Relaxed point defects in Ba2Ta2O7 (Cmcm)

Each is one defect in a periodic cell, named by the atoms that it adds and removes. Nearby atoms may have rearranged, and its site needn't be the most stable one. Unless it was free, the lattice is the bulk crystal's, which may come from another functional.

Ga in place of one Ta atom (Ba16GaO56Ta15, charge -1, atomic moments summing to 0.9 μB), loosely relaxed in r2SCAN:
88
Lattice="8.0839 0 5.882 -8.0839 0 5.882 2.021 -13.6827 0" pbc="T T T"
Ba 0.008 -12.246 1.444
O 0.019 -9.501 1.377
Ta 2.04 -9.269 1.494
Ta 0.045 -1.568 1.477
O 1.972 -1.359 1.476
Ba 1.98 -5.607 1.558
O -2.064 -8.089 2.829
O -2.034 -10.907 2.911
O 2.015 -10.937 2.895
O 1.967 -8.044 2.853
O -0.007 -2.81 2.905
O -0.023 -0.004 2.933
O 6.07 -13.661 2.968
O 4.045 -2.816 3.012
O 4.043 -5.751 3.112
O -0.04 -5.729 3.133
O -2.01 -4.143 4.349
O 0.004 -12.27 4.385
O 4.043 -12.291 4.376
O -4.048 -12.24 4.356
Ta -2.007 -12.177 4.396
Ta 2.029 -12.152 4.388
Ta 6.063 -12.162 4.367
Ba -4.039 -8.874 4.368
Ba 4.045 -8.095 4.423
Ta 0.001 -4.432 4.441
Ta 4.043 -4.393 4.355
Ta -4.043 -4.312 4.356
O 2 -4.195 4.384
O 6.084 -4.193 4.387
Ba 2.047 -1.474 4.363
Ba 6.038 -1.474 4.362
Ba -2.006 -1.425 4.431
Ba -0.072 -8.099 4.483
O 2.031 -13.654 5.835
O -2.027 -13.643 5.785
O -6.011 -10.858 5.801
O -2.069 -10.86 5.807
O 2.023 -10.888 5.827
O 6.06 -10.908 5.837
O 0.012 -5.66 5.812
O 8.078 -5.651 5.813
O 4.043 -5.606 5.779
O -4.043 -2.639 5.845
O 6.062 -13.679 5.869
O 0.011 -2.766 5.86
O 4.041 -2.779 5.905
O 8.077 -2.756 5.857
O -5.895 -7.997 6.037
O -2.186 -7.989 6.033
O 2.02 -7.973 6.022
O 6.06 -7.986 6.021
O -4.048 -4.99 6.084
Ba -4.014 -12.291 7.336
Ba -0.025 -12.274 7.322
Ba 4.037 -12.26 7.317
O -0.016 -9.503 7.253
O 4.037 -9.545 7.316
Ta 2.007 -9.278 7.317
Ta 6.074 -9.292 7.318
Ta 4.044 -1.53 7.32
O 2.036 -1.361 7.344
O 6.052 -1.354 7.337
O -4.036 -9.564 7.433
Ta -2.031 -9.257 7.373
Ba -1.979 -5.594 7.433
Ba 2.069 -5.609 7.427
Ba 6.015 -5.624 7.426
Ta -0.044 -1.565 7.35
O -1.97 -1.352 7.35
Ga -4.039 -1.534 7.466
O 2.064 -8.085 8.715
O -1.959 -8.031 8.731
O 2.038 -13.678 8.81
O 6.067 -13.671 8.801
O -1.995 -10.914 8.797
O 2.015 -10.913 8.794
O 0.003 -2.801 8.787
O 4.048 -2.789 8.809
O 0.038 -5.721 9.015
O 4.041 -5.82 9.223
O 2.01 -4.133 10.219
O 0.003 -12.294 10.282
Ta 2.007 -12.166 10.271
Ta -0.001 -4.424 10.323
Ba 2.008 -1.419 10.313
Ba 0.072 -8.089 10.371
O 2.021 -13.642 11.724

Ga in place of one Ta atom (Ba16GaO56Ta15, charge +1, atomic moments summing to 0.8 μB), loosely relaxed in r2SCAN:
88
Lattice="8.0839 0 5.882 -8.0839 0 5.882 2.021 -13.6827 0" pbc="T T T"
O 2.023 -13.663 0.017
O 2.02 -7.73 0.78
Ba -0.032 -12.243 1.469
Ga 2.02 -9.703 1.47
O 0 -9.496 1.467
Ba 2.027 -4.755 1.472
Ta -0.009 -1.524 1.471
O 2.024 -1.411 1.47
O 2.022 -7.73 2.159
O -2.071 -8.036 2.837
O 2.022 -13.665 2.921
O 0.024 -2.785 2.915
O 4.027 -2.806 2.908
O -2.019 -10.925 2.953
O 2.017 -10.836 2.995
O 0.108 -5.67 3.05
O 3.936 -5.676 3.057
Ba 0.027 -8.138 4.329
Ba 4.017 -8.14 4.328
O -4.043 -12.316 4.417
O 0.004 -12.323 4.404
O 4.041 -12.316 4.402
Ta 2.022 -12.155 4.433
Ta -2.018 -12.148 4.407
Ta 6.066 -12.147 4.413
Ta -4.045 -4.452 4.394
Ta 0.005 -4.45 4.428
Ta 4.04 -4.452 4.433
O -2.019 -4.217 4.407
O 6.065 -4.214 4.417
Ba -2.023 -1.474 4.408
Ba 2.028 -1.456 4.415
Ba 6.061 -1.474 4.415
Ba -4.069 -8.14 4.494
O 2.021 -4.15 4.462
O -0.01 -5.726 5.74
O 4.053 -5.731 5.742
O -6.062 -10.835 5.825
O -4.146 -5.675 5.772
O 8.191 -5.669 5.777
O -2.017 -10.93 5.868
O 2.023 -10.928 5.875
O 6.064 -10.924 5.866
O -4.058 -2.805 5.913
O -0.011 -2.791 5.901
O 4.052 -2.796 5.898
O 8.106 -2.783 5.907
O -4.038 -0.021 5.885
O 0.003 -0.002 5.859
O 4.043 -0.02 5.881
O -1.971 -8.038 5.986
O 2.021 -8.033 5.985
O 6.011 -8.034 5.988
O 0.009 -9.552 7.348
Ta -2.035 -9.283 7.35
Ba -4.014 -12.249 7.352
Ba 0.003 -12.238 7.351
Ba 4.049 -12.244 7.352
O 4.034 -9.553 7.353
O -4.044 -9.501 7.352
Ta 2.023 -9.274 7.351
Ta 6.078 -9.278 7.352
Ba -2.058 -5.618 7.354
Ba 2.022 -5.589 7.353
Ba 6.096 -5.612 7.357
Ta 0.004 -1.571 7.353
Ta 4.042 -1.563 7.353
Ta -4.025 -1.536 7.353
O -2.013 -1.38 7.352
O 2.016 -1.392 7.352
O 6.066 -1.381 7.352
O -1.968 -8.041 8.716
O 2.022 -8.033 8.717
O -2.018 -10.931 8.833
O 2.021 -10.928 8.827
O -0.01 -2.791 8.806
O 4.053 -2.798 8.805
O -4.038 -0.022 8.818
O 0.003 -0.003 8.843
O 4.043 -0.021 8.822
O -0.009 -5.725 8.969
O 4.047 -5.731 8.967
O 2.021 -4.15 10.248
O 0.005 -12.322 10.3
Ta 2.022 -12.155 10.271
Ta 0.004 -4.449 10.281
Ba 2.028 -1.455 10.291
Ba 0.026 -8.135 10.376

Ga in place of one Ta atom (Ba16GaO56Ta15, charge +3, atomic moments summing to 0.9 μB), loosely relaxed in r2SCAN:
88
Lattice="8.0839 0 5.882 -8.0839 0 5.882 2.021 -13.6827 0" pbc="T T T"
Ba -0.113 -12.307 1.474
Ga 1.717 -9.795 1.486
O -0.093 -9.471 1.457
O 2.213 -7.952 1.456
Ba 2.001 -4.683 1.476
Ta -0.05 -1.523 1.475
O 1.988 -1.388 1.473
O -2.077 -8.002 2.823
O 1.971 -13.661 2.927
O -0.015 -2.793 2.911
O 3.989 -2.795 2.915
O 4.02 -0.007 2.927
O -2.05 -10.903 2.975
O 1.96 -10.828 2.996
O 0.118 -5.683 3.049
O 3.884 -5.66 3.066
Ba 0.031 -8.09 4.304
Ba 4.036 -8.065 4.319
O -4.074 -12.304 4.435
O -0.038 -12.301 4.432
O 4.007 -12.308 4.376
Ta 1.987 -12.166 4.449
Ta -2.057 -12.13 4.424
Ta 6.023 -12.139 4.414
Ba -4.055 -8.113 4.424
Ta -4.085 -4.452 4.388
Ta -0.027 -4.456 4.428
Ta 4.007 -4.433 4.447
O -2.052 -4.227 4.396
O 6.033 -4.207 4.433
Ba -2.055 -1.482 4.411
Ba 1.984 -1.456 4.41
Ba 6.031 -1.468 4.418
O 1.985 -4.146 4.485
O -0.056 -5.744 5.732
O -6.075 -10.805 5.844
O -4.21 -5.684 5.758
O 4.031 -5.713 5.754
O 8.197 -5.658 5.785
O 6.024 -13.672 5.855
O 10.056 -13.647 5.909
O -2.087 -10.92 5.918
O 2.033 -10.932 5.882
O 6.013 -10.903 5.855
O -4.092 -2.804 5.913
O -0.044 -2.807 5.909
O 4.011 -2.781 5.894
O 8.073 -2.778 5.911
O -4.071 -0.014 5.891
O -0.029 -0.002 5.853
O -1.973 -8.107 6.006
O 2.039 -8.044 5.968
O 5.982 -8.012 5.984
O -4.435 -7.991 7.241
O 0.082 -9.601 7.301
Ta 2.092 -9.272 7.34
Ta 6.018 -9.253 7.346
Ba 1.978 -5.568 7.348
Ba -4.074 -12.269 7.353
Ba 0.011 -12.298 7.356
Ba 4.019 -12.264 7.36
O 4.034 -9.551 7.388
Ta -1.777 -9.332 7.38
Ba -2.103 -5.637 7.352
Ba 6.08 -5.543 7.36
Ta -0.03 -1.593 7.353
Ta 3.998 -1.575 7.362
Ta -4.059 -1.535 7.354
O -2.044 -1.384 7.354
O 1.981 -1.384 7.354
O 6.02 -1.381 7.351
O -4.071 -9.365 7.496
O -1.869 -8.078 8.73
O 1.991 -8.035 8.701
O -2.082 -10.915 8.78
O 2.012 -10.917 8.831
O -0.041 -2.79 8.813
O 4.016 -2.796 8.803
O 4.007 -0.005 8.826
O 1.988 -13.67 8.864
O -0.049 -5.717 8.977
O 4.017 -5.726 8.953
O 1.99 -4.138 10.23
O -0.036 -12.278 10.294
Ta 1.987 -12.153 10.263
Ta -0.027 -4.435 10.281
Ba 1.986 -1.448 10.3
Ba 0.08 -8.049 10.477
